Relaxed surfaces of Ta7Sc2O2 (I4/mmm)

Miller indices refer to the conventional cell with roughly a = 3.3 Å, c = 33.0 Å. A slab's termination, or an adsorbate's site, needn't be the most stable one. Unless it was free, the lattice is the bulk crystal's, which may come from another functional.

A (001) slab (2 O, 2 Sc and 7 Ta atoms), relaxed in r2SCAN:
11
Lattice="3.2657 0 0 0 3.2657 0 0 0 29.2342" pbc="T T F"
O 0 0 7.477
Sc 1.633 1.633 7.764
Ta 0 0 9.703
Ta 1.633 1.633 11.246
Ta 0 0 12.914
Ta 1.633 1.633 14.617
Ta 0 0 16.32
Ta 1.633 1.633 17.988
Ta 0 0 19.532
Sc 1.633 1.633 21.47
O 0 0 21.757

A (110) slab (10 O, 10 Sc and 35 Ta atoms), relaxed in r2SCAN:
55
Lattice="4.6183 0 0 -2.3092 16.2659 0 0 0 24.1367" pbc="T T F"
Ta 0 0 7.523
Ta 2.309 1.699 7.501
Ta 0 3.294 7.46
O 2.309 7.113 7.54
O 0 9.153 7.54
Ta 2.309 12.972 7.46
Ta 0 14.567 7.501
Ta 2.309 4.944 7.614
Ta 0 11.322 7.614
Sc 0 7.002 7.664
Sc 2.309 9.264 7.664
Ta 0 4.895 9.649
Ta 2.309 11.371 9.649
Ta 2.309 0 9.721
Ta 0 1.695 9.742
Ta 2.309 14.571 9.742
Ta 2.309 3.317 9.766
O 0 7.172 9.822
O 2.309 9.094 9.822
Ta 0 12.949 9.766
Sc 2.309 6.875 9.854
Sc 0 9.391 9.854
Ta 0 0 12.068
Ta 2.309 1.724 12.068
Ta 0 3.392 12.068
Ta 2.309 4.861 12.068
Sc 0 6.854 12.068
O 2.309 7.16 12.068
O 0 9.106 12.068
Sc 2.309 9.412 12.068
Ta 0 11.405 12.068
Ta 2.309 12.874 12.068
Ta 0 14.542 12.068
Sc 2.309 6.875 14.282
O 0 7.172 14.314
O 2.309 9.094 14.314
Sc 0 9.391 14.282
Ta 2.309 0 14.415
Ta 0 1.695 14.395
Ta 2.309 3.317 14.371
Ta 0 12.949 14.371
Ta 2.309 14.571 14.395
Ta 0 4.895 14.488
Ta 2.309 11.371 14.488
Ta 2.309 4.944 16.523
Sc 0 7.002 16.473
Sc 2.309 9.264 16.473
Ta 0 11.322 16.523
Ta 0 0 16.614
Ta 2.309 1.699 16.635
O 2.309 7.113 16.597
O 0 9.153 16.597
Ta 0 14.567 16.635
Ta 0 3.294 16.677
Ta 2.309 12.972 16.677

A (103) slab (8 O, 8 Sc and 28 Ta atoms), relaxed in r2SCAN with the first 17 atoms held:
44
Lattice="3.2657 0 0 -1.6328 16.9875 0 0 0 27.2623" pbc="T T F"
Ta 0 2.297 11.552
Ta 0 13.939 11.648
Sc 1.633 8.487 11.711
Ta 1.633 0.224 12.633
Sc 0 5.675 12.57
Ta 1.633 11.865 12.729
O 0 7.771 13.201
Ta 1.633 3.296 13.558
Ta 1.633 15.104 13.704
Ta 0 9.925 13.849
O 1.633 5.45 14.207
Ta 0 1.355 14.679
Sc 1.633 7.545 14.838
Ta 0 12.997 14.775
Sc 0 4.734 15.697
Ta 0 16.27 15.76
Ta 1.633 10.924 15.855
Ta 0 0.133 7.615
Ta 0 11.857 7.825
O 1.633 7.386 8.362
Ta 0 15.046 8.432
Ta 0 3.217 8.537
Sc 1.633 9.405 8.619
Sc 0 6.715 9.324
Ta 1.633 1.153 9.51
Ta 1.633 12.967 9.573
O 0 8.672 10.261
Ta 1.633 4.229 10.393
Ta 1.633 16.055 10.53
Ta 0 10.908 10.564
O 1.633 6.336 11.098
O 0 6.903 16.311
Ta 1.633 2.326 16.828
Ta 1.633 14.106 16.847
Ta 0 9.017 17.006
O 1.633 4.566 17.157
Ta 0 0.243 17.809
Ta 0 11.998 17.922
Sc 1.633 6.518 18.075
Ta 0 15.176 18.738
Sc 0 3.837 18.756
Ta 1.633 9.97 18.846
O 0 5.863 19.045
Ta 1.633 1.366 19.558

A (105) slab (8 O, 8 Sc and 28 Ta atoms), relaxed in r2SCAN:
44
Lattice="3.2657 0 0 -1.6328 18.1998 0 0 0 26.4586" pbc="T T F"
Ta 0 2.915 7.619
O 1.633 7.084 8.092
Ta 1.633 0.813 8.228
Ta 0 11.627 8.386
Sc 1.633 9.034 8.714
Ta 1.633 16.831 8.841
Sc 0 6.273 8.933
Ta 0 14.67 9.507
Ta 1.633 3.632 9.57
O 0 8.035 10.17
Ta 1.633 12.442 10.294
Ta 0 1.559 10.4
O 1.633 5.591 10.624
Ta 0 10.187 10.872
Ta 0 17.534 11.072
Sc 1.633 7.608 11.579
Ta 1.633 15.314 11.748
Sc 0 4.692 11.957
Ta 0 13.057 12.499
Ta 1.633 2.156 12.561
O 0 6.664 12.957
Ta 1.633 10.802 13.142
Ta 0 0.073 13.316
O 1.633 4.212 13.501
Ta 0 8.72 13.897
Ta 0 16.018 13.959
Sc 1.633 6.183 14.501
Ta 1.633 13.761 14.711
Sc 0 3.267 14.879
Ta 0 11.541 15.386
Ta 1.633 0.688 15.587
O 0 5.285 15.834
Ta 1.633 9.317 16.059
Ta 1.633 16.634 16.165
O 1.633 2.84 16.289
Ta 0 7.243 16.889
Ta 0 14.405 16.952
Sc 1.633 4.603 17.526
Ta 1.633 12.244 17.618
Sc 0 1.841 17.745
Ta 0 17.448 18.072
Ta 0 10.062 18.231
O 0 3.791 18.367
Ta 1.633 7.96 18.84

A (116) slab (10 O, 10 Sc and 35 Ta atoms), relaxed in r2SCAN:
55
Lattice="4.6183 0 0 0 17.6797 0 0 0 29.0147" pbc="T T F"
O 0 8.524 7.712
Sc 2.309 8.559 7.849
Ta 0 10.453 8.492
Ta 2.309 12.026 8.979
O 2.309 7.529 9.632
Ta 0 13.456 9.643
Sc 0 7.806 9.822
Ta 2.309 14.998 10.333
Ta 2.309 9.688 10.385
Ta 0 16.548 10.986
Ta 0 11.072 11.107
Ta 2.309 0.348 11.601
O 0 6.667 11.658
Ta 2.309 12.562 11.714
Sc 2.309 6.977 11.774
Ta 0 1.753 12.419
Ta 0 14.105 12.356
Ta 0 8.712 12.607
Ta 2.309 15.631 13.046
O 0 3.739 13.135
Sc 2.309 3.547 13.172
Ta 2.309 10.069 13.18
O 2.309 5.647 13.667
Sc 0 5.864 13.699
Ta 0 17.088 13.712
Ta 0 11.592 13.838
Ta 2.309 0.924 14.285
Ta 2.309 13.156 14.507
Ta 2.309 7.707 14.729
Ta 0 14.719 15.177
Sc 0 2.768 15.316
O 2.309 2.985 15.348
Ta 0 9.224 15.303
Sc 2.309 5.084 15.843
Ta 2.309 16.242 15.835
O 0 4.893 15.88
Ta 2.309 10.68 15.968
Ta 0 17.6 16.408
Ta 0 6.879 16.596
Ta 0 12.206 16.658
Sc 2.309 1.655 17.24
Ta 2.309 13.749 17.301
O 0 1.964 17.357
Ta 2.309 8.284 17.414
Ta 0 15.239 17.907
Ta 0 9.764 18.029
Ta 2.309 16.623 18.629
Ta 2.309 11.313 18.682
Sc 0 0.825 19.193
O 2.309 1.103 19.383
Ta 0 12.855 19.372
Ta 2.309 14.286 20.035
Ta 0 15.858 20.523
Sc 2.309 0.072 21.166
O 0 0.108 21.303

A (112) slab (10 O, 10 Sc and 35 Ta atoms), relaxed in r2SCAN with the first 20 atoms held:
55
Lattice="4.6183 0 0 0 16.429 0 0 0 26.051" pbc="T T F"
Ta 0 15.78 11.051
Ta 2.309 1.043 11.291
Ta 0 2.7 11.527
Ta 2.309 4.219 11.742
Sc 0 6.193 12.022
O 2.309 6.447 12.059
O 0 8.359 12.33
Sc 2.309 8.613 12.366
Ta 0 10.587 12.646
Ta 2.309 12.106 12.862
Ta 0 13.763 13.097
Ta 2.309 15.455 13.337
Ta 0 0.718 13.578
Ta 2.309 2.375 13.813
Ta 0 3.895 14.029
Sc 2.309 5.868 14.309
O 0 6.122 14.345
O 2.309 8.035 14.616
Sc 0 8.289 14.652
Ta 2.309 10.262 14.932
Sc 0 6.851 7.744
O 2.309 7.134 7.731
O 0 9.002 7.923
Sc 2.309 9.159 8.029
Ta 0 11.211 8.263
Ta 2.309 12.834 8.322
Ta 0 14.43 8.602
Ta 2.309 16.096 8.85
Ta 0 1.345 9.062
Ta 2.309 2.939 9.247
Ta 0 4.44 9.562
Sc 2.309 6.429 9.757
O 0 6.761 9.819
O 2.309 8.663 10.105
Sc 0 8.947 10.186
Ta 2.309 10.947 10.287
Ta 0 12.498 10.61
Ta 2.309 14.11 10.807
Ta 0 11.811 15.123
Ta 2.309 13.424 15.393
Ta 0 15.121 15.641
Ta 2.309 0.35 15.837
Ta 0 1.986 16.052
Sc 0 5.615 16.542
O 2.309 5.815 16.46
Ta 2.309 3.626 16.587
Sc 2.309 7.927 16.765
O 0 7.78 16.886
Ta 0 9.939 17.087
Ta 2.309 11.496 17.399
Ta 0 13.087 17.582
Ta 2.309 14.762 17.815
Ta 0 16.426 18.093
Ta 2.309 1.459 18.357
Ta 0 3.05 18.401

A (213) slab (16 O, 16 Sc and 56 Ta atoms), relaxed in r2SCAN:
88
Lattice="7.3022 0 0 -0.7302 16.4128 0 0 0 26.0816" pbc="T T F"
Ta 4.357 3.397 7.709
Ta 1.317 14.773 7.659
Sc 6.696 9.399 7.809
O 6.774 7.312 8.005
Ta 4.264 0.221 8.092
Ta 6.457 5.243 8.17
Ta 1.417 11.67 8.222
Ta 3.565 13.461 8.295
Ta 6.48 2.02 8.419
O 1.458 9.446 8.354
Sc 1.471 7.286 8.76
Ta 1.388 3.736 8.908
Ta 5.789 15.046 8.855
Sc 3.573 9.683 9.073
Ta 5.818 11.871 9.217
Ta 1.401 0.428 9.297
Ta 3.694 5.326 9.41
O 3.574 7.565 9.386
O 5.846 9.556 9.709
Ta 0.673 13.55 9.907
Ta 3.615 2.174 9.958
Sc 5.78 7.364 10.071
Ta 2.897 15.275 10.321
Ta 5.815 3.893 10.432
Sc 0.699 9.999 10.475
Ta 2.922 12.024 10.631
O 0.735 7.755 10.73
Ta 5.829 0.58 10.783
Ta 0.71 5.467 10.916
O 2.927 9.793 11.171
Ta 5.07 13.686 11.216
Ta 0.705 2.351 11.322
Sc 2.923 7.566 11.498
Sc 5.103 10.167 11.775
Ta -0.031 15.449 11.792
Ta 2.895 4.117 11.87
O 5.113 7.952 12.133
Ta -0.074 12.278 12.224
Ta 2.905 0.776 12.328
Ta 5.071 5.69 12.494
O 0.004 10.002 12.556
Ta 2.185 13.868 12.743
Ta 5.115 2.549 12.84
Sc -0.009 7.756 12.886
Sc 2.199 10.411 13.196
Ta 4.378 15.618 13.242
Ta 0.006 4.299 13.339
O 2.187 8.166 13.526
Ta 4.422 12.477 13.588
Ta 0.016 0.978 13.754
Ta 2.265 5.889 13.857
O 4.38 10.215 13.948
Ta 6.598 14.05 14.212
Ta 2.222 2.718 14.289
Sc 4.39 8 14.306
Sc 6.57 10.601 14.583
Ta 1.486 15.816 14.76
Ta 4.423 4.481 14.866
O 6.566 8.374 14.91
Ta 1.48 12.7 15.166
Ta 4.394 1.175 15.299
O 1.455 10.413 15.351
Ta 6.571 6.144 15.451
Sc 1.491 8.169 15.607
Ta 3.678 14.275 15.65
Ta 6.596 2.892 15.761
Sc 3.713 10.803 16.011
Ta 5.878 15.993 16.124
Ta 1.518 4.617 16.174
O 3.647 8.611 16.372
O 5.919 10.602 16.695
Ta 5.799 12.841 16.672
Ta 1.52 1.326 16.785
Ta 3.675 6.296 16.864
Sc 5.92 8.484 17.009
Ta 3.704 3.121 17.227
Ta 0.803 14.432 17.174
Sc 0.72 10.882 17.322
O 0.733 8.721 17.727
Ta 3.013 16.147 17.663
Ta 5.927 4.706 17.787
Ta 0.773 6.497 17.86
Ta 3.036 12.925 17.911
Ta 5.959 1.534 17.989
O 2.718 10.855 18.077
Sc 2.797 8.768 18.272
Ta 0.874 3.395 18.423
Ta 5.136 14.77 18.372

A (1 1 10) slab (18 O, 18 Sc and 63 Ta atoms), relaxed in r2SCAN:
99
Lattice="4.6183 0 0 0 19.9471 0 0 0 35.6567" pbc="T T F"
Ta 0 9.341 7.74
O 2.309 6.024 8.412
Sc 0 6.23 8.424
Ta 2.309 10.761 8.478
Ta 2.309 8.02 9.114
Ta 0 11.937 9.365
O 0 4.815 10.023
Sc 2.309 5.042 10.234
Ta 0 9.248 10.301
Ta 2.309 13.275 10.356
Ta 2.309 10.599 11.226
Ta 0 6.644 11.313
Ta 0 14.647 11.297
O 2.309 3.499 11.798
Sc 0 3.752 11.98
Ta 2.309 7.847 12.06
Ta 2.309 15.962 12.135
Ta 0 11.963 12.182
Sc 0 0.105 12.614
O 2.309 0.343 12.791
Ta 0 9.22 13.071
Ta 2.309 13.344 13.144
Ta 2.309 5.246 13.202
Ta 0 17.122 13.244
O 0 2.018 13.584
Sc 2.309 2.264 13.663
Ta 0 6.523 14.029
Ta 2.309 10.633 14.044
Ta 0 14.641 14.097
Sc 2.309 18.913 14.347
O 0 19.109 14.456
Ta 2.309 16.027 14.891
Ta 0 3.887 14.955
Ta 2.309 7.897 14.97
Ta 0 12.019 15.059
O 2.309 0.696 15.645
Sc 0 0.947 15.731
Ta 2.309 5.201 15.935
Ta 0 9.273 15.955
Ta 2.309 13.404 16.022
Sc 0 17.575 16.198
O 2.309 17.762 16.354
Ta 2.309 2.572 16.823
Ta 0 6.548 16.868
Ta 2.309 10.668 16.918
Ta 0 14.592 16.884
O 0 19.347 17.48
Ta 0 3.808 17.747
Sc 2.309 19.563 17.652
Ta 2.309 7.918 17.828
Ta 0 12.028 17.91
Sc 2.309 16.219 18.005
O 0 16.436 18.176
Ta 2.309 5.167 18.739
Ta 0 1.244 18.773
Ta 0 9.288 18.789
Ta 2.309 13.264 18.833
O 2.309 18.021 19.303
Sc 0 18.208 19.459
Ta 2.309 2.431 19.635
Ta 0 6.563 19.702
Ta 2.309 10.634 19.721
Sc 0 14.888 19.926
O 2.309 15.14 20.012
Ta 0 3.816 20.598
Ta 2.309 7.939 20.687
Ta 0 11.948 20.701
Ta 2.309 19.755 20.766
O 0 16.674 21.201
Sc 2.309 16.87 21.309
Ta 0 1.195 21.56
Ta 2.309 5.202 21.613
Ta 0 9.313 21.628
Sc 2.309 13.572 21.994
O 0 13.817 22.073
Ta 0 18.661 22.413
Ta 2.309 2.492 22.513
Ta 2.309 10.589 22.454
Ta 0 6.616 22.586
O 2.309 15.492 22.865
Sc 0 15.73 23.043
Ta 0 3.873 23.475
Ta 2.309 19.821 23.522
Ta 2.309 7.988 23.596
Sc 0 12.083 23.676
O 2.309 12.337 23.859
Ta 0 9.191 24.343
Ta 0 1.189 24.359
Ta 2.309 5.236 24.431
Ta 2.309 2.56 25.301
Ta 0 6.588 25.355
Sc 2.309 10.793 25.422
O 0 11.02 25.634
Ta 0 3.898 26.292
Ta 2.309 7.815 26.543
Ta 2.309 5.075 27.179
Sc 0 9.606 27.233
O 2.309 9.811 27.244
Ta 0 6.494 27.917

A (215) slab (16 O, 16 Sc and 56 Ta atoms), relaxed in r2SCAN:
88
Lattice="7.3022 0 0 -3.6511 16.6707 0 0 0 26.2433" pbc="T T F"
Ta 3.569 13.346 7.677
Ta -1.618 15.035 7.854
O 1.665 9.44 7.993
Ta -0.742 5.17 8.079
Ta 4.104 0.257 8.231
Sc 1.533 7.451 8.288
Sc 3.57 9.826 8.491
Ta 6.384 2.145 8.564
Ta -1.585 12.058 8.598
Ta 1.407 3.802 8.76
Ta 0.679 13.766 8.794
O 3.63 7.738 8.938
O -1.538 9.912 9.086
Ta 3.717 5.5 9.194
Ta 2.877 15.537 9.163
Ta 1.434 0.658 9.417
Sc -1.534 7.664 9.575
Sc 0.634 10.168 9.62
Ta 3.644 2.47 9.818
Ta 2.887 12.375 9.955
O 0.724 8.095 10.246
Ta 5.842 4.177 10.344
Ta -2.236 14.078 10.3
Ta 0.715 5.85 10.526
O 2.927 10.141 10.48
Ta -0.06 15.829 10.605
Ta 5.828 0.935 10.907
Sc 2.908 7.965 11.02
Sc -2.197 10.592 11.161
Ta 0.002 12.673 11.201
Ta 0.748 2.711 11.284
Ta 2.892 4.535 11.642
O 5.122 8.416 11.625
Ta 2.138 14.383 11.683
O -0.021 10.475 11.831
Ta 5.059 6.206 12.128
Ta -2.94 16.165 12.056
Ta 2.901 1.278 12.411
Sc -0.014 8.282 12.365
Sc 2.162 10.905 12.464
Ta 5.103 3.073 12.778
Ta 4.321 13.055 12.759
O 2.172 8.737 12.99
Ta 0.019 4.881 13.13
Ta -0.749 14.669 13.113
O 4.4 10.813 13.253
Ta 2.251 6.494 13.484
Ta 1.469 16.477 13.466
Ta 0.02 1.601 13.833
Sc 4.41 8.644 13.78
Sc -0.716 11.267 13.878
Ta 1.513 13.344 14.115
Ta 2.21 3.385 14.188
O -0.71 9.074 14.412
Ta 4.434 5.166 14.56
O 1.45 11.134 14.618
Ta 3.68 15.014 14.602
Ta 2.172 0.168 14.959
Ta -0.732 6.877 15.042
Sc 1.467 8.957 15.082
Sc 3.664 11.584 15.223
Ta 4.395 1.943 15.336
Ta -0.67 3.721 15.638
Ta -1.445 13.699 15.717
O 3.645 9.408 15.764
Ta 1.506 5.472 15.943
Ta 0.73 15.373 15.899
O -1.455 11.454 15.997
Ta 3.685 7.174 16.288
Ta 6.579 0.409 16.425
Sc -1.365 9.381 16.624
Sc 0.803 11.885 16.668
Ta 1.487 2.22 16.826
Ta 2.855 14.049 17.05
Ta 3.695 4.012 17.08
O 0.807 9.637 17.158
O 2.942 11.812 17.305
Ta 5.893 5.784 17.449
Ta -2.137 15.747 17.483
Ta 0.855 7.492 17.646
Ta 3.84 0.734 17.679
Sc 3.002 9.723 17.752
Ta 6.119 2.622 18.012
Sc -2.263 12.098 17.956
O 4.907 10.109 18.25
Ta 0.011 14.379 18.164
Ta 0.888 4.514 18.39
Ta 3.003 6.203 18.566
